Relaxed structures from a DFT study of interstitial Cu at the 90° Shockley partial in Si (Fd-3m)

They can include metastable forms and reference structures, such as a clean host or a free molecule. Learned potentials proposed many of the starting structures, and made any amorphous part.

The defect in the dipole's cell (CuSi576, charge -1), relaxed in r2SCAN:
577
Lattice="18.8433 -18.9121 -0.0004 21.0148 18.9121 -0.0003 0 0 15.3992" pbc="T T T"
Si 16.452 -12.997 0.028
Si 23.081 -12.99 0.04
Si 18.667 -12.207 0.029
Si 25.252 -12.153 0.04
Si 11.924 -9.861 0.022
Si 25.221 -9.82 -0.002
Si 7.474 -6.658 0.045
Si 9.706 -5.797 0.039
Si 30.708 5.792 0.04
Si 32.944 6.652 0.032
Si 26.248 9.059 0.01
Si 28.488 9.857 0.031
Si 15.167 12.178 0.016
Si 21.757 12.21 0.024
Si 17.345 13.001 0.021
Si 23.972 12.999 0.037
Si 21.008 -16.153 0.077
Si 16.554 -15.356 0.057
Si 9.699 -3.379 0.061
Si 31.778 -2.875 0.101
Si 5.077 -2.748 0.092
Si 37.968 -0.395 0.112
Si 2.507 0.404 0.147
Si 35.71 0.396 0.131
Si 35.357 2.751 0.059
Si 8.647 2.903 0.128
Si 30.72 3.377 0.055
Si 4.34 3.569 0.089
Si 17.254 15.352 0.056
Si 23.882 15.358 0.07
Si 19.432 16.158 0.063
Si 4.759 -0.39 0.235
Si 31.345 -0.594 0.502
Si 9.1 0.625 0.522
Si 11.36 0.633 1.426
Si 29.113 -0.591 1.568
Si 15.724 -0.398 1.708
Si 13.143 -3.479 1.827
Si 28.663 -2.877 1.841
Si 15.44 -2.745 1.831
Si 22.42 -0.386 1.813
Si 17.978 0.397 1.785
Si 24.696 0.397 1.801
Si 18.264 2.747 1.832
Si 11.771 2.916 1.788
Si 13.983 3.604 1.812
Si 15.293 -9.843 1.922
Si 21.947 -9.84 1.923
Si 28.518 -9.784 1.882
Si 17.523 -9.057 1.917
Si 24.142 -9.028 1.92
Si 30.735 -6.766 1.887
Si 17.555 -6.694 1.882
Si 24.166 -6.684 1.889
Si 32.922 -5.974 1.95
Si 13.08 -5.861 1.878
Si 19.787 -5.901 1.883
Si 26.372 -5.906 1.874
Si 26.443 -3.566 1.854
Si 19.895 -3.541 1.852
Si 22.131 -2.734 1.858
Si 24.967 2.747 1.86
Si 27.274 3.467 1.876
Si 20.498 3.552 1.853
Si 14.045 5.944 1.853
Si 20.616 5.909 1.879
Si 27.333 5.852 1.903
Si 16.252 6.706 1.868
Si 22.848 6.704 1.893
Si 9.683 6.811 1.87
Si 16.278 9.048 1.899
Si 22.891 9.065 1.919
Si 11.9 9.828 1.882
Si 18.476 9.852 1.911
Si 25.122 9.852 1.932
Si 18.447 12.205 1.94
Si 17.705 -16.144 1.987
Si 19.899 -15.348 1.996
Si 13.095 -13.021 1.96
Si 19.789 -12.992 1.959
Si 15.321 -12.213 1.951
Si 21.985 -12.194 1.96
Si 10.811 -9.035 1.95
Si 10.825 -6.629 1.954
Si 6.319 -5.884 1.972
Si 32.873 -3.644 2.004
Si 6.253 -3.513 2.005
Si 35.01 -2.762 1.989
Si 8.473 -2.652 2.021
Si 39.066 0.411 2.02
Si 31.973 2.653 2
Si 5.441 2.771 2.026
Si 34.19 3.521 1.982
Si 7.566 3.668 2.039
Si 7.506 6.001 1.972
Si 29.591 6.625 1.956
Si 29.604 9.03 1.954
Si 25.107 12.221 1.958
Si 20.645 13 1.951
Si 20.551 15.355 1.982
Si 22.747 16.151 1.998
Si 1.449 -0.398 2.06
Si 34.701 -0.406 2.094
Si 5.829 0.425 2.183
Si 32.443 0.324 2.313
Si 8.101 -0.311 2.377
Si 12.363 -0.305 3.425
Si 14.651 0.407 3.604
Si 12.021 -2.649 3.742
Si 19.069 -0.4 3.709
Si 25.81 -0.383 3.706
Si 28.165 0.27 3.667
Si 21.324 0.406 3.727
Si 14.984 2.752 3.73
Si 10.768 3.764 3.739
Si 18.64 -9.84 3.846
Si 25.229 -9.809 3.85
Si 14.167 -9.055 3.844
Si 20.853 -9.044 3.844
Si 27.425 -9.024 3.81
Si 14.194 -6.674 3.808
Si 20.886 -6.685 3.811
Si 27.434 -6.7 3.804
Si 29.651 -6.003 3.805
Si 16.447 -5.906 3.801
Si 23.1 -5.877 3.81
Si 29.675 -3.689 3.798
Si 16.544 -3.543 3.761
Si 23.212 -3.521 3.783
Si 18.804 -2.752 3.77
Si 25.436 -2.721 3.777
Si 28.405 2.639 3.794
Si 21.591 2.758 3.769
Si 17.204 3.544 3.759
Si 23.85 3.548 3.777
Si 17.312 5.902 3.794
Si 23.957 5.91 3.81
Si 10.774 6.071 3.782
Si 19.528 6.699 3.805
Si 26.212 6.679 3.82
Si 12.991 6.752 3.784
Si 12.996 9.075 3.807
Si 19.568 9.055 3.833
Si 15.2 9.832 3.829
Si 21.782 9.85 3.846
Si 21.016 -16.149 3.93
Si 16.572 -15.347 3.91
Si 16.464 -12.988 3.88
Si 23.086 -12.984 3.892
Si 18.676 -12.2 3.88
Si 25.257 -12.145 3.891
Si 11.929 -9.858 3.873
Si 7.471 -6.654 3.891
Si 9.704 -5.794 3.891
Si 9.696 -3.377 3.913
Si 31.825 -2.849 3.94
Si 5.08 -2.748 3.941
Si 35.381 2.757 3.911
Si 30.738 3.375 3.896
Si 4.346 3.574 3.941
Si 30.72 5.791 3.884
Si 32.953 6.655 3.885
Si 26.247 9.058 3.85
Si 28.486 9.862 3.872
Si 15.178 12.161 3.862
Si 21.759 12.208 3.873
Si 17.354 12.993 3.869
Si 23.974 12.998 3.886
Si 17.269 15.343 3.903
Si 23.886 15.357 3.918
Si 19.446 16.155 3.912
Si 38.042 -0.392 3.953
Si 2.528 0.41 3.989
Si 35.817 0.413 3.961
Si 8.643 2.902 3.977
Si 4.77 -0.389 4.08
Si 31.466 -0.548 4.315
Si 9.09 0.623 4.375
Si 11.353 0.633 5.278
Si 29.26 -0.569 5.626
Si 15.73 -0.398 5.551
Si 22.403 -0.384 5.648
Si 17.988 0.395 5.622
Si 24.663 0.405 5.617
Si 11.769 2.915 5.639
Si 28.518 -9.782 5.73
Si 30.734 -6.756 5.74
Si 17.556 -6.693 5.731
Si 24.172 -6.675 5.74
Si 13.079 -5.862 5.728
Si 19.788 -5.899 5.73
Si 26.378 -5.889 5.727
Si 13.143 -3.48 5.676
Si 19.896 -3.54 5.698
Si 26.459 -3.544 5.709
Si 28.682 -2.847 5.721
Si 15.44 -2.745 5.678
Si 22.133 -2.734 5.7
Si 18.271 2.745 5.679
Si 24.948 2.752 5.696
Si 20.507 3.55 5.696
Si 27.24 3.49 5.693
Si 13.982 3.602 5.662
Si 14.046 5.942 5.702
Si 20.62 5.909 5.727
Si 27.319 5.867 5.739
Si 16.251 6.712 5.724
Si 22.853 6.7 5.738
Si 9.683 6.812 5.719
Si 11.899 9.835 5.732
Si 17.709 -16.145 5.843
Si 13.106 -13.019 5.812
Si 19.79 -12.991 5.813
Si 15.327 -12.21 5.803
Si 21.986 -12.191 5.812
Si 15.295 -9.841 5.773
Si 21.949 -9.836 5.774
Si 17.525 -9.056 5.767
Si 10.809 -9.038 5.8
Si 24.145 -9.022 5.77
Si 10.824 -6.631 5.805
Si 32.933 -5.994 5.791
Si 6.318 -5.887 5.823
Si 32.895 -3.675 5.826
Si 35.027 -2.776 5.834
Si 31.99 2.688 5.844
Si 34.213 3.526 5.839
Si 7.507 6.001 5.822
Si 29.576 6.641 5.783
Si 29.598 9.039 5.793
Si 16.276 9.057 5.759
Si 22.893 9.062 5.768
Si 18.478 9.848 5.761
Si 25.125 9.847 5.78
Si 18.452 12.198 5.789
Si 25.107 12.217 5.809
Si 20.65 12.997 5.801
Si 20.561 15.35 5.831
Si 22.754 16.15 5.847
Si 19.901 -15.346 5.85
Si 6.25 -3.514 5.859
Si 8.469 -2.651 5.873
Si 1.483 -0.396 5.904
Si 34.85 -0.41 5.911
Si 39.121 0.419 5.863
Si 5.44 2.771 5.879
Si 7.566 3.668 5.89
Si 5.814 0.424 6.043
Si 32.656 0.407 6.094
Si 8.091 -0.311 6.234
Si 12.368 -0.305 7.272
Si 27.953 0.34 7.434
Si 31.147 -0.675 7.549
Si 14.658 0.406 7.451
Si 16.541 -3.547 7.609
Si 23.198 -3.526 7.632
Si 18.8 -2.755 7.615
Si 25.416 -2.723 7.625
Si 12.022 -2.649 7.592
Si 19.059 -0.402 7.554
Si 25.68 -0.372 7.563
Si 21.308 0.407 7.568
Si 28.321 2.679 7.623
Si 14.988 2.751 7.578
Si 21.589 2.758 7.62
Si 17.208 3.541 7.606
Si 23.849 3.547 7.628
Si 10.77 3.766 7.589
Si 17.315 5.899 7.643
Si 10.776 6.072 7.631
Si 12.994 6.752 7.631
Si 16.454 -13.006 7.733
Si 23.082 -12.989 7.743
Si 18.667 -12.208 7.733
Si 25.253 -12.152 7.741
Si 11.921 -9.873 7.724
Si 18.634 -9.849 7.697
Si 25.222 -9.818 7.699
Si 14.158 -9.065 7.693
Si 20.847 -9.049 7.694
Si 27.416 -9.037 7.659
Si 7.472 -6.659 7.743
Si 14.19 -6.681 7.658
Si 20.879 -6.691 7.66
Si 27.416 -6.717 7.653
Si 29.63 -6.034 7.667
Si 16.442 -5.911 7.65
Si 23.092 -5.881 7.659
Si 9.703 -5.795 7.741
Si 29.652 -3.729 7.657
Si 31.802 -2.906 7.728
Si 30.646 3.41 7.692
Si 30.685 5.81 7.707
Si 23.957 5.909 7.661
Si 32.933 6.634 7.729
Si 19.531 6.699 7.655
Si 26.212 6.676 7.672
Si 12.999 9.074 7.653
Si 19.568 9.056 7.686
Si 26.247 9.055 7.702
Si 21.783 9.849 7.697
Si 15.195 9.853 7.69
Si 28.487 9.854 7.725
Si 15.17 12.191 7.732
Si 21.757 12.208 7.727
Si 17.359 12.989 7.717
Si 23.972 12.998 7.739
Si 17.281 15.333 7.749
Si 21.011 -16.153 7.785
Si 16.555 -15.363 7.766
Si 9.696 -3.377 7.763
Si 5.076 -2.748 7.796
Si 38.107 -0.395 7.787
Si 35.899 0.372 7.832
Si 35.373 2.7 7.766
Si 8.645 2.902 7.828
Si 4.342 3.57 7.794
Si 23.881 15.358 7.774
Si 19.458 16.151 7.759
Si 4.753 -0.391 7.946
Si 2.5 0.402 7.867
Si 9.094 0.623 8.225
Cu 32.893 0.364 8.686
Si 11.358 0.632 9.126
Si 15.732 -0.398 9.402
Si 19.88 -3.553 9.546
Si 13.143 -3.48 9.525
Si 15.441 -2.746 9.527
Si 22.112 -2.742 9.549
Si 22.347 -0.387 9.506
Si 28.799 -0.445 9.459
Si 17.989 0.394 9.474
Si 24.585 0.412 9.487
Si 18.271 2.744 9.529
Si 11.772 2.915 9.488
Si 20.506 3.548 9.547
Si 13.985 3.602 9.511
Si 15.267 -12.278 9.646
Si 15.264 -9.89 9.62
Si 21.945 -9.841 9.623
Si 28.519 -9.785 9.578
Si 17.5 -9.085 9.615
Si 10.807 -9.04 9.648
Si 24.14 -9.026 9.619
Si 30.741 -6.774 9.582
Si 17.54 -6.715 9.58
Si 24.162 -6.679 9.589
Si 13.079 -5.863 9.577
Si 19.772 -5.915 9.579
Si 26.368 -5.894 9.575
Si 32.906 -5.916 9.648
Si 26.446 -3.547 9.557
Si 28.664 -2.817 9.563
Si 24.933 2.754 9.56
Si 27.231 3.493 9.57
Si 34.044 5.771 9.65
Si 14.047 5.941 9.551
Si 20.621 5.907 9.578
Si 27.314 5.869 9.602
Si 29.578 6.623 9.647
Si 16.253 6.71 9.572
Si 22.853 6.7 9.59
Si 9.684 6.81 9.568
Si 16.276 9.055 9.606
Si 22.893 9.062 9.619
Si 11.905 9.822 9.579
Si 25.125 9.847 9.631
Si 18.476 9.853 9.615
Si 18.445 12.206 9.647
Si 17.699 -16.155 9.695
Si 19.893 -15.353 9.702
Si 19.786 -12.997 9.662
Si 21.982 -12.196 9.661
Si 10.823 -6.633 9.653
Si 6.319 -5.889 9.674
Si 32.871 -3.565 9.696
Si 6.251 -3.516 9.709
Si 35.045 -2.772 9.671
Si 8.471 -2.651 9.723
Si 34.754 -0.447 9.683
Si 31.707 2.602 9.653
Si 5.441 2.77 9.729
Si 34.065 3.341 9.661
Si 7.567 3.667 9.74
Si 7.507 5.999 9.671
Si 29.599 9.027 9.65
Si 25.107 12.217 9.659
Si 20.645 12.999 9.657
Si 20.549 15.353 9.691
Si 22.745 16.149 9.706
Si 1.438 -0.401 9.792
Si 39.051 0.4 9.769
Si 30.994 0.29 9.889
Si 5.819 0.423 9.894
Si 8.095 -0.311 10.083
Si 12.37 -0.305 11.122
Si 14.661 0.406 11.302
Si 12.023 -2.649 11.441
Si 19.05 -0.403 11.415
Si 25.551 -0.398 11.444
Si 27.761 0.349 11.384
Si 21.294 0.408 11.44
Si 14.988 2.751 11.428
Si 10.77 3.765 11.438
Si 18.623 -9.859 11.544
Si 25.22 -9.821 11.547
Si 14.155 -9.071 11.539
Si 20.837 -9.06 11.542
Si 27.416 -9.042 11.505
Si 14.188 -6.685 11.504
Si 20.865 -6.702 11.509
Si 27.414 -6.723 11.497
Si 29.633 -6.045 11.493
Si 16.44 -5.914 11.499
Si 23.076 -5.897 11.509
Si 29.637 -3.74 11.485
Si 16.54 -3.549 11.46
Si 23.169 -3.543 11.48
Si 18.798 -2.758 11.469
Si 25.382 -2.753 11.477
Si 28.301 2.67 11.519
Si 21.583 2.759 11.476
Si 17.209 3.54 11.457
Si 23.841 3.553 11.489
Si 17.316 5.898 11.492
Si 23.954 5.914 11.516
Si 10.776 6.071 11.48
Si 12.995 6.748 11.481
Si 19.531 6.698 11.506
Si 26.208 6.683 11.53
Si 12.998 9.068 11.503
Si 19.568 9.056 11.536
Si 21.784 9.848 11.548
Si 15.191 9.855 11.529
Si 21.012 -16.154 11.634
Si 16.521 -15.377 11.598
Si 16.435 -13.017 11.575
Si 23.082 -12.991 11.592
Si 18.652 -12.219 11.576
Si 25.252 -12.154 11.59
Si 11.919 -9.881 11.565
Si 7.474 -6.66 11.593
Si 9.705 -5.796 11.59
Si 9.698 -3.378 11.612
Si 5.077 -2.75 11.646
Si 35.318 2.71 11.599
Si 30.648 3.383 11.62
Si 4.342 3.569 11.643
Si 30.681 5.794 11.595
Si 32.928 6.622 11.573
Si 26.246 9.06 11.556
Si 28.488 9.854 11.577
Si 15.158 12.194 11.561
Si 21.757 12.207 11.578
Si 17.343 12.998 11.576
Si 23.973 12.996 11.589
Si 17.254 15.345 11.61
Si 23.882 15.355 11.624
Si 19.429 16.157 11.618
Si 31.757 -2.852 11.651
Si 37.931 -0.402 11.679
Si 2.51 0.403 11.717
Si 35.652 0.363 11.676
Si 8.646 2.901 11.677
Si 4.76 -0.392 11.795
Si 31.137 -0.619 12.085
Si 9.097 0.623 12.073
Si 11.36 0.633 12.975
Si 28.947 -0.647 13.111
Si 15.73 -0.399 13.256
Si 17.987 0.393 13.334
Si 11.771 2.916 13.338
Si 28.516 -9.787 13.428
Si 30.731 -6.774 13.427
Si 17.548 -6.702 13.431
Si 24.145 -6.704 13.437
Si 13.08 -5.865 13.425
Si 19.779 -5.907 13.432
Si 26.347 -5.939 13.422
Si 26.391 -3.609 13.404
Si 13.144 -3.482 13.374
Si 19.882 -3.548 13.401
Si 28.597 -2.934 13.391
Si 15.441 -2.747 13.379
Si 22.114 -2.741 13.407
Si 22.337 -0.387 13.382
Si 24.567 0.418 13.385
Si 18.27 2.743 13.382
Si 24.925 2.759 13.422
Si 20.504 3.549 13.404
Si 27.22 3.506 13.443
Si 13.984 3.602 13.361
Si 14.046 5.942 13.402
Si 20.62 5.908 13.43
Si 16.251 6.713 13.418
Si 22.853 6.7 13.445
Si 9.683 6.809 13.417
Si 16.274 9.059 13.449
Si 11.899 9.821 13.426
Si 17.681 -16.154 13.532
Si 19.881 -15.357 13.544
Si 13.079 -13.035 13.506
Si 19.776 -13.002 13.507
Si 15.307 -12.225 13.497
Si 21.974 -12.205 13.508
Si 15.285 -9.854 13.47
Si 21.935 -9.852 13.471
Si 17.515 -9.065 13.465
Si 10.809 -9.044 13.495
Si 24.129 -9.045 13.468
Si 10.825 -6.635 13.501
Si 32.91 -5.964 13.498
Si 6.32 -5.889 13.523
Si 34.99 -2.763 13.54
Si 31.934 2.667 13.546
Si 34.167 3.507 13.524
Si 27.311 5.878 13.462
Si 7.506 5.999 13.521
Si 29.575 6.631 13.513
Si 29.599 9.032 13.506
Si 22.893 9.062 13.471
Si 25.125 9.847 13.485
Si 18.475 9.853 13.463
Si 18.443 12.204 13.494
Si 25.108 12.217 13.511
Si 20.641 13.001 13.503
Si 20.546 15.357 13.535
Si 32.851 -3.63 13.555
Si 6.253 -3.517 13.558
Si 8.472 -2.652 13.572
Si 1.426 -0.401 13.62
Si 34.593 -0.42 13.645
Si 39.03 0.401 13.586
Si 5.443 2.77 13.577
Si 7.568 3.667 13.589
Si 22.742 16.15 13.551
Si 5.827 0.424 13.741
Si 8.1 -0.311 13.932
Si 32.298 0.33 13.857
Si 12.368 -0.306 14.972
Si 28.028 0.304 15.115
Si 25.73 -0.395 15.236
Si 14.656 0.405 15.153
Si 29.641 -6.043 15.348
Si 29.642 -3.739 15.33
Si 16.541 -3.545 15.313
Si 23.189 -3.531 15.334
Si 18.8 -2.755 15.324
Si 12.023 -2.65 15.29
Si 25.41 -2.741 15.325
Si 19.051 -0.401 15.276
Si 21.297 0.408 15.311
Si 28.38 2.656 15.331
Si 14.985 2.751 15.279
Si 21.584 2.759 15.332
Si 17.205 3.542 15.306
Si 10.771 3.766 15.289
Si 17.313 5.899 15.339
Si 10.775 6.073 15.331
Si 12.993 6.752 15.332
Si 18.633 -9.847 15.395
Si 14.163 -9.058 15.392
Si 20.847 -9.051 15.393
Si 27.418 -9.041 15.358
Si 14.192 -6.677 15.357
Si 20.877 -6.693 15.361
Si 27.42 -6.721 15.35
Si 16.444 -5.909 15.351
Si 23.09 -5.887 15.36
Si 23.843 3.552 15.351
Si 23.955 5.913 15.371
Si 19.529 6.699 15.355
Si 26.21 6.681 15.39
Si 12.996 9.074 15.354
Si 19.567 9.056 15.384
Si 15.195 9.844 15.38
Si 21.782 9.851 15.396
